Relaxed structures: amorphous SiO2/HfO2 with an oxide layer of 75% Ho and 25% Ga

Each slab has the added oxide between SiO2 below and HfO2 above. Learned potentials melted, quenched and relaxed it. DFT then relaxed only its middle, for up to 12 steps.

A slab (Ga2Hf24Ho6O108Si24), relaxed in r2SCAN:
164
Lattice="10.5 0 0 0 10.5 0 0 0 29" pbc="T T F"
O 6.974 1.133 5.155
O 4.211 0.313 5.336
O 9.504 0.503 5.345
O 8.792 3.213 5.345
O 1.548 0.157 5.38
Si 8.408 1.641 5.744
O 10.424 8.464 5.873
Si 5.689 0.572 6.006
O 9.564 5.928 5.993
Si 0.152 10.073 6.039
Si 2.854 0.858 6.052
O 3.076 2.492 6.127
Si 8.686 4.574 6.29
O 7.142 5.053 6.272
O 6.045 9.573 6.5
Si 9.586 7.378 6.77
O 4.683 4.481 6.889
O 8.088 7.968 6.87
O 5.433 1.809 7.043
Si 4.251 2.934 7.188
Si 5.97 5.375 7.336
O 8.391 1.663 7.379
O 5.741 6.997 7.415
Si 6.633 8.383 7.413
O 2.651 0.529 7.662
O 0.504 2.255 7.717
O 0.215 10.229 7.674
O 9.149 4.119 7.784
Si 9.465 2.589 8.181
Si 1.196 0.878 8.296
O 10.138 7.206 8.304
O 3.826 2.789 8.728
O 6.43 4.784 8.772
O 6.766 9.087 8.855
O 4.227 9.358 9.505
Si 0.029 6.7 9.749
O 9.422 2.536 9.767
O 1.623 6.525 9.817
O 1.273 0.693 9.866
Si 5.773 9.81 9.89
O 9.809 5.293 9.986
O 6.306 0.726 10.328
Si 3.816 3.202 10.309
Si 6.414 4.614 10.435
O 3.167 4.663 10.597
Si 9.433 3.893 10.66
O 5.351 3.444 10.766
O 10.127 7.788 10.876
Si 3.892 8.854 11.046
O 7.826 4.043 11.061
Si 2.509 6.05 11.077
O 3.036 2.06 11.179
Si 2.014 0.788 11.29
O 3.519 7.318 11.324
O 6.156 5.948 11.373
O 5.498 9.131 11.483
O 2.834 9.915 11.656
O 10.234 3.653 11.982
O 0.784 0.853 12.333
Ho 6.706 0.485 12.428
O 1.659 5.78 12.42
Si 9.55 7.959 12.37
O 8.28 6.982 12.482
O 9.165 9.543 12.524
O 8.637 1.46 12.83
Si 6.816 6.364 12.853
Si 9.895 0.451 13.056
O 5.433 1.872 13.345
Ho 8.672 3.604 13.384
O 0.147 7.586 13.518
O 6.969 4.984 13.713
Si 0.88 6.127 13.814
O 6.127 7.469 13.822
O 10.151 5.113 14.243
O 10.216 0.331 14.613
Si 5.003 1.183 14.741
O 6.164 10.423 14.72
O 3.576 0.427 14.812
O 1.9 6.087 15.038
Hf 6.436 8.579 15.457
O 8.527 3.212 15.568
O 8.393 8.671 15.603
O 5.094 2.325 15.933
Ho 6.631 4.415 15.895
O 1.244 3.441 16.11
Ho 3.082 4.613 16.052
Hf 10.117 9.528 16.075
Ga 3.132 9.752 16.144
Hf 10.004 4.453 16.217
O 1.489 8.961 16.17
O 4.578 8.588 16.293
O 5.051 5.758 16.427
O 8.175 5.746 16.611
O 9.983 0.411 17.523
O 3.208 0.531 17.616
O 0.011 5.684 17.748
O 6.67 8.011 17.714
O 6.443 0.493 17.791
O 2.857 5.867 17.823
Ho 1.337 1.989 17.889
O 3.273 3.242 17.897
O 6.51 3.309 17.908
Hf 4.648 7.171 17.915
O 9.919 8.22 17.911
Ho 8.239 1.827 18.05
O 9.929 3.216 17.956
Ga 8.331 7.055 17.996
Hf 4.877 1.836 18.142
O 2.972 8.33 18.214
Hf 1.285 7.146 18.371
O 4.971 5.653 19.32
O 8.266 5.685 19.315
Hf 6.577 9.642 19.395
O 1.264 0.376 19.483
Hf 3.09 4.53 19.476
Hf 10.098 4.531 19.491
Hf 9.978 9.745 19.454
Hf 3.037 9.876 19.493
O 8.313 0.374 19.632
Hf 6.625 4.476 19.557
O 4.768 0.449 19.674
O 1.351 3.211 19.806
O 4.923 8.375 19.807
O 4.833 3.132 19.918
O 8.299 3.184 19.95
O 1.345 5.75 19.856
O 8.257 8.378 19.877
O 1.155 8.399 19.954
O 3.05 4.288 21.569
O 6.561 4.286 21.572
O 10.057 4.288 21.572
O 3.053 9.536 21.564
O 6.561 9.536 21.566
O 10.056 9.536 21.565
O 3.052 1.759 21.764
O 6.557 1.758 21.762
O 10.054 1.76 21.767
O 3.056 7.008 21.765
O 6.554 7.006 21.761
O 10.053 7.007 21.765
Hf 4.804 2.873 22.048
Hf 1.303 8.122 22.047
Hf 4.805 8.123 22.049
Hf 8.305 8.124 22.047
Hf 1.303 2.875 22.056
Hf 8.306 2.877 22.054
Hf 3.053 0.283 23.151
Hf 6.556 0.287 23.151
Hf 10.054 0.284 23.152
Hf 3.053 5.536 23.156
Hf 6.554 5.539 23.155
Hf 10.053 5.537 23.158
O 1.306 4.24 23.532
O 4.801 4.241 23.52
O 8.309 4.242 23.531
O 1.306 9.487 23.521
O 4.805 9.491 23.52
O 8.307 9.49 23.522
O 1.303 1.43 23.582
O 4.805 1.432 23.574
O 8.304 1.434 23.581
O 1.303 6.684 23.579
O 4.806 6.684 23.582
O 8.3 6.685 23.579

A slab (Ga2Hf24Ho6O108Si24), relaxed in r2SCAN:
164
Lattice="10.5 0 0 0 10.5 0 0 0 29" pbc="T T F"
O 3.003 5.303 5.283
O 2.218 7.992 5.317
O 0.328 6.162 5.516
O 0.389 10.054 5.554
O 3.007 0.001 5.846
O 3.948 2.685 5.837
Si 1.937 6.441 5.822
O 8.006 0.011 5.975
O 9.13 8.247 6.043
Si 4.059 4.326 6.129
O 5.602 4.932 6.064
Si 1.809 9.397 6.079
O 8.254 5.712 6.281
Si 9.46 9.825 6.338
Si 9.542 6.713 6.394
Si 3.913 1.186 6.556
O 5.473 0.71 6.712
Si 6.841 5.403 7.061
Si 6.946 0.243 7.218
O 2.064 6.485 7.447
O 3.537 4.511 7.61
O 1.465 8.93 7.642
O 9.767 10.467 7.827
O 6.519 6.773 7.884
O 10.076 6.903 7.921
O 3.166 1.264 8.001
O 7.048 4.171 8.116
O 6.835 9.361 8.088
O 7.665 1.368 8.169
Si 1.074 7.456 8.282
Si 9.141 1.09 8.844
Si 6.793 7.977 8.943
O 10.055 2.446 9.079
Si 4.024 4.272 9.227
Si 3.434 1.31 9.575
O 4.174 2.742 9.737
Si 7.099 4.545 9.726
O 1.336 7.138 9.834
O 5.394 8.139 9.845
O 5.474 4.817 9.885
O 2.778 4.907 10.026
O 4.369 0.109 10.082
O 7.901 8.221 10.072
O 9.003 0.268 10.236
O 0.061 4.826 10.181
O 7.918 5.878 10.236
O 1.989 1.344 10.283
Si 9.784 3.403 10.364
O 8.128 3.473 10.459
Si 1.44 5.66 10.531
Si 4.762 9.231 10.898
Si 8.548 7.146 11.105
O 9.829 8.191 11.363
Si 9.536 9.831 11.449
O 0.016 2.629 11.582
Si 1.145 1.446 11.658
O 3.511 8.735 11.756
O 0.448 10.494 11.869
O 5.943 9.688 11.951
O 1.584 5.805 12.118
O 8.347 6.633 12.648
O 8.459 9.988 12.656
O 2.13 1.835 12.859
Si 6.919 10.297 13.082
O 4.133 5.737 13.327
Ho 2.479 7.56 13.297
O 6.517 1.271 13.538
O 9.355 4.25 13.489
O 6.671 4.836 13.544
Ho 2.447 4.306 13.573
Si 8.219 5.368 13.688
O 1.396 9.288 14.113
Ho 3.158 0.303 14.158
O 9.894 1.346 14.241
Si 5.413 5.628 14.27
O 6.777 9.345 14.448
O 4.018 8.766 14.498
O 3.773 2.639 14.642
O 1.868 6.032 14.823
O 6.004 7.07 14.775
Ga 0.125 10.326 14.809
Hf 9.845 3.051 15.02
Si 5.464 8.593 15.108
Ho 5.897 2.363 15.259
O 8.393 5.852 15.255
O 1.294 3.549 15.366
O 5.128 4.788 15.616
O 7.983 3.128 15.72
O 4.69 0.535 15.822
O 1.665 0.745 15.834
O 9.297 9.746 16.008
Ga 2.684 2.534 16.097
Ho 8.098 7.868 16.056
O 5.767 8.747 16.705
Ho 1.335 5.527 16.772
O 9.985 4.128 17.134
Hf 8.023 4.624 17.069
O 9.948 6.94 17.185
O 3.085 3.997 17.308
O 6.235 3.542 17.396
O 10.146 1.551 17.481
O 6.728 6.24 17.521
O 3.324 6.574 17.455
O 6.737 0.92 17.595
O 3.152 1.538 17.691
Hf 4.795 5.114 17.658
Hf 4.808 10.462 17.744
Hf 8.655 0.156 17.787
Hf 1.398 0.308 17.832
O 2.85 9.431 17.984
O 8.041 8.761 18.208
O 10.433 9.63 18.589
Hf 10.09 2.934 19.027
O 8.229 3.785 18.984
Hf 9.999 7.704 18.989
Hf 3.269 7.755 19.027
Hf 6.532 2.474 19.086
Hf 6.583 7.6 19.066
Hf 2.986 2.923 19.189
O 1.272 3.973 19.212
O 5.063 8.954 19.16
O 4.787 3.835 19.328
O 1.364 6.97 19.41
O 4.91 1.216 19.516
O 8.413 1.268 19.546
O 4.883 6.435 19.497
O 1.376 1.39 19.55
O 8.37 6.644 19.63
O 3.115 2.487 21.215
O 6.612 2.488 21.211
O 10.113 2.489 21.212
O 3.115 7.735 21.198
O 6.618 7.738 21.197
O 10.121 7.735 21.196
O 3.118 5.205 21.398
O 6.616 5.208 21.39
O 10.117 5.207 21.396
O 3.116 10.46 21.402
O 6.615 10.461 21.406
O 10.118 10.461 21.4
Hf 1.367 1.076 21.694
Hf 4.865 1.077 21.698
Hf 8.367 1.077 21.695
Hf 1.368 6.322 21.678
Hf 4.867 6.324 21.677
Hf 8.367 6.326 21.676
Hf 3.117 3.74 22.796
Hf 6.616 3.743 22.791
Hf 10.115 3.741 22.794
Hf 3.116 8.983 22.786
Hf 6.617 8.986 22.788
Hf 10.118 8.984 22.784
O 4.87 7.692 23.149
O 8.369 7.693 23.149
O 1.362 2.442 23.169
O 4.868 2.445 23.172
O 8.364 2.447 23.167
O 1.367 4.885 23.212
O 4.868 4.889 23.212
O 8.364 4.891 23.21
O 1.366 7.686 23.154
O 1.366 10.129 23.215
O 4.863 10.132 23.221
O 8.37 10.133 23.216

A slab (Ga2Hf24Ho6O108Si24), relaxed in r2SCAN:
164
Lattice="10.5 0 0 0 10.5 0 0 0 29" pbc="T T F"
O 0.218 3.483 5.346
O 7.656 1.917 5.42
O 2.867 2.865 5.384
O 5.545 3.432 5.351
O 0.972 0.906 5.482
O 0.403 8.743 5.539
O 8.999 10.304 5.539
O 10.279 6.094 5.657
O 8.203 4.44 5.755
Si 1.363 2.436 5.873
Si 7.058 3.302 5.967
Si 9.795 4.607 6.106
O 2.228 7.192 6.069
Si 0.024 10.211 6.061
Si 4.264 2.882 6.23
Si 7.805 0.562 6.284
Si 0.621 7.326 6.279
O 6.435 10.212 6.28
O 4.045 9.175 6.529
O 4.459 1.349 6.759
Si 3.308 7.849 7.078
Si 5.028 10.358 7.062
O 4.31 6.599 7.368
O 1.403 2.57 7.494
O 6.815 3.069 7.538
O 4.238 3.925 7.487
O 10.083 4.404 7.718
O 0.079 10.281 7.698
O 8.265 0.832 7.829
O 2.075 5.135 7.899
O 0.199 7.421 7.864
Si 3.682 5.298 8.121
Si 1.043 3.939 8.294
O 2.537 8.238 8.466
O 5.268 10.115 8.642
Si 9.358 0.05 8.75
O 6.9 5.324 8.906
Si 6.998 3.704 8.981
Si 1.039 8.044 9.105
O 8.13 9.554 9.348
O 8.461 3.346 9.491
O 6.251 7.816 9.634
Si 6.499 9.431 9.605
O 4.004 5.373 9.691
O 0.647 3.495 9.842
O 9.863 1.132 9.9
O 5.934 2.946 9.929
O 0.262 9.213 9.908
Si 6.897 6.406 10.121
Si 9.702 2.723 10.232
O 1.26 6.86 10.183
O 8.381 6.663 10.757
O 4.099 1.414 11.112
O 6.269 10.02 11.127
Si 5.23 2.546 11.31
Si 4.193 5.364 11.308
O 6.036 5.677 11.293
O 2.435 5.163 11.732
Si 1.398 6.42 11.7
O 9.489 2.988 11.791
O 4.498 3.845 11.915
Ho 0.076 10.101 11.937
O 1.563 1.388 12.015
O 10.481 5.701 12.133
O 4.226 6.789 12.147
O 2.969 9.682 12.088
Si 3.064 0.774 12.191
Si 9.07 6.577 12.239
Si 7.017 0.297 12.349
O 8.595 0.324 12.254
O 6.43 1.908 12.31
Ho 1.002 3.515 12.556
O 1.583 7.591 12.779
O 9.275 8.07 12.841
Ga 3.303 8.149 13.014
O 8.158 5.661 13.188
Ho 8.032 3.426 13.514
Ho 6.073 6.489 13.525
O 3.63 1.152 13.678
O 6.715 10.16 13.835
O 2.337 3.488 14.156
O 6.038 4.518 14.177
O 10.495 10.466 14.173
O 10.017 2.942 14.329
O 4.401 7.832 14.433
Ho 8.775 9.209 14.692
Si 3.117 2.276 14.764
O 7.275 2.34 15.324
O 6.899 7.543 15.383
Hf 0.054 1.475 15.501
O 4.505 2.555 15.508
Ho 5.843 0.712 15.589
O 2.088 1.524 15.855
Hf 6.041 3.886 15.997
O 4.021 10.018 16.128
O 7.831 5.027 16.165
Hf 4.922 8.197 16.323
O 9.438 8.058 16.433
O 9.434 0.141 16.584
O 4.812 5.196 16.816
Hf 7.902 6.922 17.062
O 6.337 9.604 17.067
O 10.129 2.704 17.274
Ga 8.847 4.012 17.378
O 3.349 7.587 17.428
Hf 3.196 0.717 17.596
O 5.016 1.664 17.721
O 1.542 9.864 17.899
O 9.447 5.693 17.96
O 6.034 7.197 18.008
Hf 9.977 9.344 18.024
O 7.264 3.4 18.099
O 2.32 5.277 18.61
Hf 4.29 5.644 18.624
O 2.152 1.992 18.723
O 8.268 8.401 18.764
Hf 2.616 8.478 18.999
Hf 0.303 2.074 19.14
O 0.643 7.657 19.116
Hf 6.418 9.204 19.055
O 4.017 10.017 19.098
Hf 6.075 2.335 19.186
Hf 0.546 5.646 19.179
O 9.884 0.344 19.527
O 6.881 0.52 19.468
O 4.735 3.911 19.624
O 10.053 3.866 19.709
O 4.134 7.349 19.789
O 0.545 2.119 21.307
O 5.794 2.118 21.305
O 0.547 5.62 21.308
O 5.797 5.62 21.307
O 0.546 9.118 21.306
O 5.796 9.118 21.308
O 3.267 2.117 21.501
O 8.518 2.116 21.501
O 3.267 5.615 21.502
O 8.518 5.615 21.503
O 3.268 9.114 21.503
O 8.518 9.116 21.502
Hf 4.381 0.366 21.79
Hf 9.631 0.366 21.789
Hf 4.381 3.865 21.79
Hf 9.633 3.865 21.791
Hf 4.383 7.365 21.792
Hf 9.632 7.367 21.791
Hf 1.796 2.114 22.89
Hf 7.045 2.114 22.891
Hf 1.796 5.614 22.893
Hf 7.046 5.614 22.892
Hf 1.796 9.113 22.892
Hf 7.046 9.114 22.891
O 0.5 0.368 23.264
O 2.941 0.364 23.313
O 5.749 0.369 23.263
O 8.191 0.364 23.313
O 0.499 3.868 23.265
O 2.942 3.864 23.316
O 5.75 3.868 23.262
O 8.192 3.864 23.315
O 0.499 7.369 23.267
O 2.941 7.362 23.315
O 5.749 7.368 23.266
O 8.19 7.364 23.314

A slab (Ga2Hf24Ho6O108Si24), relaxed in r2SCAN:
164
Lattice="10.5 0 0 0 10.5 0 0 0 29" pbc="T T F"
O 1.528 5.65 5.345
O 10.086 7.745 5.444
O 2.357 2.89 5.547
O 7.409 8.107 5.533
O 4.692 8.739 5.486
O 2.846 0.21 5.594
O 0.362 1.265 5.62
O 3.949 4.829 5.97
Si 0.961 7.053 6.027
O 2.122 8.178 5.965
O 8.904 10.155 6.014
Si 1.901 1.433 6.108
Si 2.369 4.428 6.1
O 8.444 2.309 6.246
Si 8.849 8.543 6.166
Si 3.306 9.261 6.192
O 6.804 4.389 6.259
Si 5.981 8.136 6.296
Si 9.491 1.085 6.466
Si 5.364 5.053 6.74
O 5.612 6.641 6.78
Si 8.04 3.655 7.069
O 9.398 4.539 7.321
O 0.579 6.617 7.544
O 1.598 4.3 7.556
O 6.166 9.104 7.604
O 1.927 1.31 7.741
O 8.875 8.168 7.74
O 3.611 9.394 7.792
O 9.86 1.13 8.053
Si 0.256 5.11 8.059
O 5.057 4.369 8.171
O 7.438 3.297 8.546
Si 4.966 9.235 8.683
Si 0.757 1.27 8.858
Si 6.107 3.867 9.332
Si 8.656 8.262 9.325
O 5.555 0.029 9.492
O 0.03 5.152 9.623
O 7.506 7.214 9.799
O 4.653 8.092 9.803
O 0.998 10.478 9.837
O 0.748 2.551 9.874
O 8.093 9.668 9.86
O 9.998 7.755 10.082
O 5.183 2.986 10.314
O 6.69 4.941 10.396
Si 6.784 10.334 10.555
Si 10.395 6.314 10.732
Si 7.448 6.184 11.023
O 3.287 9.933 11.023
O 2.772 3.616 11.226
O 7.279 1.099 11.338
Si 4.395 8.799 11.261
Si 1.727 10.346 11.302
Si 1.399 2.775 11.362
O 9.009 5.814 11.54
O 1.193 6.364 11.607
Si 4.293 3.268 11.659
O 5.952 9.315 11.66
O 1.737 1.321 11.952
O 1.101 9.361 12.392
O 0.452 3.467 12.497
O 6.944 6.637 12.494
O 3.962 7.88 12.515
O 4.492 2.044 12.646
O 4.864 4.556 12.557
Ho 1.811 7.561 13.144
Ho 6.462 1.575 13.171
O 8.479 3.381 13.325
Si 9.996 3.028 13.753
Ho 8.446 5.522 13.758
Ho 5.828 8.119 13.819
O 10.247 6.687 14.094
O 5.251 10.273 14.106
Si 5.006 4.526 14.17
O 10.299 1.545 14.292
O 6.199 3.484 14.634
O 5.527 5.999 14.749
O 7.61 8.744 14.823
O 7.548 0.999 15.038
O 10.217 4.124 15.039
O 3.62 4.347 14.969
O 2.576 1.321 15.211
O 2.442 6.641 15.192
Hf 4.085 -0.001 15.603
Si 7.986 10.056 15.63
Hf 0.794 0.543 15.676
Hf 0.655 5.965 15.661
O 2.252 9.404 15.881
O 4.905 8.321 16.03
Ga 6.58 2.34 16.071
O 9.552 9.874 16.095
O 4.881 1.722 16.35
Hf 4.191 6.309 16.382
Ho 2.797 3.038 16.489
O 0.651 2.123 16.982
O 10.446 7.155 17.032
O 8.285 5.12 17.125
O 7.307 10.115 17.159
O 7.925 2.51 17.274
O 1.03 4.696 17.327
O 4.272 4.52 17.398
Hf 9.655 3.654 17.565
O 4.242 9.959 17.732
O 0.849 10.272 17.705
O 5.821 6.736 17.862
O 2.841 6.977 17.868
Hf 6.026 8.725 17.877
Hf 2.396 8.924 17.905
Hf 9.725 8.828 18
O 7.988 7.913 18.512
O 2.872 2.165 18.714
Hf 7.589 5.93 18.762
Ho 7.676 1.169 19.029
Hf 1.103 6.051 18.966
Hf 0.906 1.241 19.087
O 5.559 2.094 19.061
O 0.829 8.081 19.059
Ga 4.298 0.719 19.221
O 9.761 2.413 19.157
Hf 4.403 3.775 19.181
O 9.672 5.15 19.306
O 6.024 9.974 19.537
O 9.538 10.258 19.479
O 6.161 4.71 19.581
O 2.589 4.808 19.625
O 2.594 10.213 19.59
O 0.838 0.928 21.213
O 4.339 0.927 21.215
O 7.841 0.929 21.214
O 0.841 6.176 21.212
O 4.34 6.177 21.21
O 7.839 6.179 21.212
O 0.844 3.651 21.409
O 4.342 3.65 21.41
O 7.842 3.652 21.408
O 0.846 8.902 21.41
O 4.342 8.9 21.41
O 7.842 8.902 21.409
Hf 2.593 4.765 21.697
Hf 6.092 4.766 21.696
Hf 9.593 4.765 21.695
Hf 2.595 10.015 21.7
Hf 6.092 10.016 21.699
Hf 9.594 10.015 21.697
Hf 0.842 2.179 22.798
Hf 4.342 2.18 22.799
Hf 7.843 2.18 22.798
Hf 0.843 7.429 22.797
Hf 4.342 7.428 22.797
Hf 7.841 7.429 22.797
O 2.59 0.887 23.169
O 6.092 0.887 23.169
O 9.592 0.883 23.17
O 2.593 3.328 23.227
O 6.093 3.327 23.224
O 9.592 3.325 23.22
O 2.594 6.136 23.166
O 6.09 6.136 23.167
O 9.591 6.133 23.167
O 2.593 8.577 23.229
O 6.092 8.577 23.225
O 9.593 8.573 23.22

A slab (Ga2Hf24Ho6O108Si24), relaxed in r2SCAN:
164
Lattice="10.5 0 0 0 10.5 0 0 0 29" pbc="T T F"
O 2.196 9.582 5.201
O 3.457 1.497 5.34
O 4.907 9.695 5.36
O 2.229 6.995 5.486
O 3.56 4.339 5.583
O 10.252 8.343 5.716
Si 3.481 10.419 5.771
Si 1.383 8.343 5.92
O 7.583 8.795 5.971
Si 2.72 5.62 6.25
Si 3.714 2.834 6.27
Si 6.082 9.27 6.436
O 10.402 2.577 6.481
O 9.355 0.16 6.556
O 1.267 4.969 6.571
Si 9.071 9.065 6.627
O 5.261 2.635 6.79
Si 0.986 3.529 7.245
O 6.335 0.138 7.251
Si 9.438 1.567 7.337
O 5.471 8.047 7.3
O 2.467 2.821 7.367
O 3.37 10.364 7.412
O 7.912 2.169 7.49
O 3.667 6.087 7.496
O 1.453 8.596 7.526
Si 6.341 1.71 7.607
O 9.073 8.654 8.216
Si 4.519 7.212 8.309
Si 2.511 9.425 8.43
O 0.241 3.894 8.618
O 10.253 1.353 8.731
O 9.43 6.233 8.957
O 3.45 8.221 9.02
O 5.866 1.746 9.145
Si 9.838 7.718 9.379
O 1.748 10.289 9.545
Si 9.862 4.807 9.616
O 5.349 6.693 9.576
O 0.934 7.497 9.931
Si 0.587 0.843 10.001
O 8.422 4.154 10.022
Si 5.482 1.897 10.68
O 1.332 2.113 10.656
O 3.171 5.862 10.72
O 9.114 8.221 10.718
O 4.012 2.611 10.779
O 0.459 5.119 10.795
Si 1.571 6.321 10.928
O 10.065 0.163 11.042
Si 4.802 6.178 11.026
Si 7.347 4.148 11.276
O 5.952 5.03 11.276
O 6.709 2.658 11.404
O 5.249 0.485 11.494
Si 2.613 2.373 11.602
Si 9.136 9.503 11.705
O 7.652 9.787 12.189
O 2.809 0.924 12.407
O 4.837 7.092 12.385
O 8.321 4.523 12.473
O 1.551 6.693 12.513
O 2.409 3.569 12.631
Si 4.323 0.516 12.796
O 9.832 9.037 13.121
O 4.791 1.725 13.813
O 4.316 9.758 13.832
Ho 2.504 5.106 14.003
Ga 8.899 5.253 13.97
Ga 4.43 7.881 13.992
Ho 0.914 8.01 14.104
Ho 7.681 8.976 14.135
O 7.945 6.769 14.357
O 4.692 4.482 14.594
O 0.178 5.741 14.602
O 2.907 7.17 14.649
O 7.391 0.496 14.943
Si 4.529 2.913 14.869
O 1.553 9.914 15.079
O 8.214 4.292 15.346
O 5.654 7.846 15.441
O 3.071 2.581 15.511
Ho 6.535 5.663 15.581
Ho 3.354 0.345 15.827
O 9.756 1.78 15.825
O 9.239 8.94 15.8
O 5.699 2.445 15.975
Hf 10.473 0.07 16.077
Si 6.601 0.996 16.174
Si 0.546 5.769 16.208
O 1.754 4.743 16.367
O 0.848 7.345 16.51
O 5.694 10.323 16.829
Ho 8.926 3.249 17.062
O 1.41 0.996 17.288
O 9.856 5.498 17.266
O 7.218 6.943 17.32
O 7.318 1.645 17.544
Hf 9.033 7.899 17.547
O 3.515 9.554 17.591
O 3.919 1.707 17.719
Hf 2.246 3.01 17.705
O 6.965 4.39 17.654
Hf 5.554 8.285 17.701
O 3.991 4.281 17.768
O 3.815 7.139 17.769
Hf 2.036 8.199 18.001
O 0.101 9.376 18.012
Hf 5.527 3.012 18.188
O 0.325 3.276 18.233
O 7.723 9.176 18.337
Hf 3.84 0.355 19.247
Hf 7.258 0.361 19.242
Hf 0.598 0.573 19.233
Hf 3.806 5.673 19.221
Hf 7.334 5.668 19.229
O 1.753 6.642 19.164
Hf 0.199 5.125 19.254
O 5.649 6.789 19.329
O 9.144 6.788 19.294
O 9.146 0.932 19.411
O 5.598 1.547 19.586
O 2.227 1.636 19.616
O 2.158 4.262 19.635
O 5.455 9.472 19.574
O 8.914 4.222 19.73
O 2.081 9.479 19.687
O 5.553 4.27 19.784
O 0.31 0.081 21.342
O 3.807 0.08 21.342
O 7.309 0.08 21.344
O 0.31 5.332 21.36
O 3.81 5.331 21.361
O 7.312 5.333 21.36
O 0.311 8.054 21.543
O 3.812 8.055 21.545
O 7.311 8.054 21.544
O 0.312 2.809 21.551
O 3.815 2.807 21.55
O 7.314 2.809 21.552
Hf 2.063 3.923 21.847
Hf 5.563 3.923 21.847
Hf 9.062 3.925 21.846
Hf 2.061 9.172 21.827
Hf 5.562 9.171 21.826
Hf 9.062 9.17 21.827
Hf 0.312 1.335 22.93
Hf 3.813 1.333 22.93
Hf 7.313 1.335 22.931
Hf 0.311 6.59 22.94
Hf 3.811 6.592 22.941
Hf 7.311 6.591 22.941
O 2.063 0.046 23.295
O 5.56 0.046 23.294
O 9.064 0.044 23.295
O 2.059 5.299 23.315
O 5.561 5.299 23.315
O 9.06 5.299 23.316
O 2.063 2.485 23.366
O 5.564 2.484 23.369
O 9.063 2.483 23.368
O 2.06 7.74 23.36
O 5.561 7.741 23.362
O 9.061 7.74 23.362

A slab (Ga2Hf24Ho6O108Si24), relaxed in r2SCAN:
164
Lattice="10.5 0 0 0 10.5 0 0 0 29" pbc="T T F"
O 2.8 1.732 5.152
O 3.78 4.45 5.245
O 2.109 9.531 5.385
O 5.702 6.305 5.5
O 2.849 6.98 5.577
Si 3.501 2.99 5.934
Si 4.111 5.93 5.896
O 8.087 7.658 5.97
Si 2.239 0.499 6.083
Si 1.842 8.138 6.226
O 0.204 7.961 6.282
O 4.866 2.257 6.424
O 8.111 5.045 6.373
Si 7.133 6.383 6.372
O 0.777 1.049 6.509
O 9.102 10.183 6.488
Si 9.228 8.556 6.74
O 8.94 2.442 6.797
Si 9.775 1.052 7.097
O 2.535 3.349 7.199
O 3.264 0.193 7.364
Si 8.142 3.76 7.398
O 4.159 5.885 7.52
O 6.579 3.515 7.676
O 2.259 8.384 7.795
Si 5.511 2.351 7.899
O 6.653 6.576 7.914
O 4.837 8.443 7.928
O 8.918 8.432 8.33
Si 3.508 9.333 8.258
Si 5.133 6.892 8.363
O 6.283 1.079 8.544
O 9.939 0.973 8.717
Si 2.794 3.078 8.768
O 8.663 4.085 8.909
O 4.367 2.756 8.967
O 1.817 1.941 9.393
O 2.401 4.493 9.438
O 3.621 9.717 9.824
O 4.989 6.633 9.918
Si 8.558 8.628 9.873
Si 6.895 0.86 10.047
Si 0.336 1.578 9.954
O 7.929 10.105 10.114
Si 8.642 3.501 10.427
O 7.476 7.561 10.437
O 7.604 2.229 10.518
O 10.129 2.876 10.611
O 0.157 5.59 10.586
Si 1.799 5.258 10.697
O 9.959 8.303 10.659
O 2.064 6.947 10.765
O 5.628 0.543 11.007
Si 6.014 7.21 11.032
Si 0.443 7.109 11.147
O 0.425 0.508 11.169
Si 4.516 9.879 11.18
O 8.225 4.54 11.598
O 5.324 8.54 11.605
O 2.283 4.643 12.078
O 6.088 6.04 12.108
O 3.567 10.211 12.423
Si 0.205 0.48 12.781
Si 7.32 5.198 12.8
O 0.448 7.154 12.761
O 1.225 9.735 13.327
O 9.338 10.165 13.257
O 0.457 1.89 13.456
O 6.578 3.965 13.563
Ho 2.902 5.946 13.606
Ga 10.174 8.535 13.638
Si 2.85 9.571 13.733
O 7.972 6.185 13.87
O 3.209 8.035 14.054
O 4.334 3.077 14.546
Si 5.516 4.144 14.786
O 4.81 5.645 14.842
O 3.002 0.045 14.969
Ga 0.266 2.748 15.053
O 9.833 7.726 15.166
Ho 7.634 0.822 15.458
O 9.066 2.346 15.579
O 2.244 5.833 15.657
Ho 7.508 7.375 15.668
Hf 3.77 1.642 15.828
O 0.184 4.453 15.949
O 5.523 8.481 15.856
O 5.59 0.86 15.997
O 1.82 2.508 16.006
O 6.368 3.874 16.169
O 8.268 9.461 16.192
Hf 4.101 7.22 16.331
Hf 0.488 6.775 16.427
O 2.088 8.144 16.648
Ho 8.735 4.018 16.991
O 8.69 6.258 17.137
O 6.028 6.368 17.239
O 3.9 3.143 17.319
Hf 2.022 4.141 17.261
O 3.526 0.473 17.733
Ho 5.686 9.89 17.709
O 7.59 0.846 17.759
O 0.382 0.28 17.93
O 3.6 5.664 17.883
Hf 5.376 4.455 17.952
O 0.723 5.584 18.058
O 10.426 8.185 18.129
Hf 8.948 9.783 18.098
O 4.16 8.304 18.193
Hf 2.018 9.504 18.161
O 7.312 4.359 18.617
O 7.444 8.505 18.608
O 9.459 2.828 18.73
O 1.897 2.862 18.915
Hf 7.442 6.484 18.883
Hf 3.788 1.705 19.382
O 5.316 3.015 19.41
Hf 0.335 1.647 19.466
Ho 7.377 2.175 19.585
Hf 0.459 6.806 19.608
Hf 3.704 6.883 19.593
O 2.046 8.153 19.63
O 5.421 0.451 19.759
O 5.547 5.943 19.808
O 2.119 0.41 19.919
O 9.113 0.393 19.909
O 9.111 6.065 19.944
O 2.139 5.674 20.031
O 0.327 3.885 21.537
O 3.828 3.885 21.534
O 7.328 3.883 21.536
O 0.326 9.135 21.534
O 3.828 9.133 21.534
O 7.327 9.134 21.535
O 0.328 1.162 21.731
O 3.828 1.161 21.73
O 7.328 1.161 21.732
O 0.329 6.413 21.728
O 3.828 6.411 21.732
O 7.329 6.41 21.731
Hf 2.077 0.049 22.016
Hf 5.578 0.048 22.019
Hf 9.077 0.05 22.019
Hf 2.077 5.299 22.019
Hf 5.578 5.299 22.019
Hf 9.079 5.298 22.019
Hf 0.328 2.635 23.12
Hf 3.828 2.634 23.117
Hf 7.328 2.636 23.12
Hf 0.328 7.884 23.117
Hf 3.828 7.885 23.119
Hf 7.329 7.883 23.119
O 2.077 1.488 23.542
O 5.578 1.488 23.543
O 9.078 1.49 23.544
O 2.081 3.929 23.491
O 5.574 3.929 23.492
O 9.075 3.93 23.494
O 2.077 6.738 23.544
O 5.579 6.738 23.544
O 9.081 6.738 23.544
O 2.076 9.179 23.49
O 5.577 9.179 23.492
O 9.077 9.179 23.492
